Relaxed crystal structures

LiTiAl2 (P4/mmm), relaxed in r2SCAN:
{"group": "P4/mmm", "cell": {"a": 2.928, "c": 7.208}, "sites": [["Ti", "1a", 0, 0, 0], ["Li", "1b", 0, 0, 0.5], ["Al", "2h", 0.5, 0.5, 0.2594]]}

Li2Ti3Al5 (P4/mmm), relaxed in r2SCAN:
{"group": "P4/mmm", "cell": {"a": 2.921, "c": 18.194}, "sites": [["Ti", "1a", 0, 0, 0], ["Al", "2h", 0.5, 0.5, 0.1027], ["Li", "2g", 0, 0, 0.197], ["Al", "2h", 0.5, 0.5, 0.2923], ["Ti", "2g", 0, 0, 0.3952], ["Al", "1d", 0.5, 0.5, 0.5]]}

Li3Ti5Al8 (P4/mmm), relaxed in r2SCAN:
{"group": "P4/mmm", "cell": {"a": 2.815, "c": 32.561}, "sites": [["Ti", "1a", 0, 0, 0], ["Al", "2h", 0.5, 0.5, 0.0624], ["Ti", "2g", 0, 0, 0.1251], ["Al", "2h", 0.5, 0.5, 0.187], ["Ti", "2g", 0, 0, 0.2492], ["Al", "2h", 0.5, 0.5, 0.3102], ["Li", "2g", 0, 0, 0.373], ["Al", "2h", 0.5, 0.5, 0.4363], ["Li", "1b", 0, 0, 0.5]]}

TiAl8 (I4/mmm), relaxed in PBE:
{"group": "I4/mmm", "cell": {"a": 8.663, "c": 3.929}, "sites": [["Ti", "2a", 0, 0, 0], ["Al", "8h", 0.3366, 0.3366, 0], ["Al", "8i", 0.33, 0, 0]]}

Li2Ti3Al5 (Pmma), relaxed in r2SCAN:
{"group": "Pmma", "cell": {"a": 3.965, "b": 4.03, "c": 20.339}, "sites": [["Ti", "2e", 0.25, 0, 0.048], ["Al", "2f", 0.25, 0.5, 0.9505], ["Ti", "2e", 0.25, 0, 0.854], ["Al", "2f", 0.25, 0.5, 0.1475], ["Ti", "2e", 0.25, 0, 0.2472], ["Al", "2f", 0.25, 0.5, 0.7558], ["Al", "2e", 0.25, 0, 0.6576], ["Al", "2f", 0.25, 0.5, 0.3449], ["Li", "2e", 0.25, 0, 0.4358], ["Li", "2f", 0.25, 0.5, 0.5543]]}

TiAl9 (Cmmm), relaxed in PBE:
{"group": "Cmmm", "cell": {"a": 20.754, "b": 3.972, "c": 3.94}, "sites": [["Ti", "2a", 0, 0, 0], ["Al", "2c", 0.5, 0, 0.5], ["Al", "4g", 0.4018, 0, 0], ["Al", "4h", 0.0992, 0, 0.5], ["Al", "4g", 0.201, 0, 0], ["Al", "4h", 0.3019, 0, 0.5]]}

NaCa2Al6 (P-3m1), relaxed in r2SCAN:
{"group": "P-3m1", "cell": {"a": 5.628, "c": 13.768}, "sites": [["Ca", "2c", 0, 0, 0.3731], ["Ca", "2d", "1/3", "2/3", 0.0427], ["Na", "2d", "1/3", "2/3", 0.2911], ["Al", "1a", 0, 0, 0], ["Al", "2d", "1/3", "2/3", 0.6671], ["Al", "3f", 0.5, 0, 0.5], ["Al", "6i", 0.8333, 0.1667, 0.166]]}

Na2CaAl6 (P-3m1), relaxed in r2SCAN:
{"group": "P-3m1", "cell": {"a": 5.607, "c": 13.729}, "sites": [["Na", "2c", 0, 0, 0.3779], ["Na", "2d", "1/3", "2/3", 0.0396], ["Ca", "2d", "1/3", "2/3", 0.2924], ["Al", "1a", 0, 0, 0], ["Al", "2d", "1/3", "2/3", 0.6661], ["Al", "3f", 0.5, 0, 0.5], ["Al", "6i", 0.833, 0.167, 0.1668]]}

NaCaAl4 (F-43m), relaxed in PBE:
{"group": "F-43m", "cell": {"a": 7.979}, "sites": [["Ca", "4a", 0, 0, 0], ["Na", "4c", 0.25, 0.25, 0.25], ["Al", "16e", 0.6252, 0.6252, 0.6252]]}
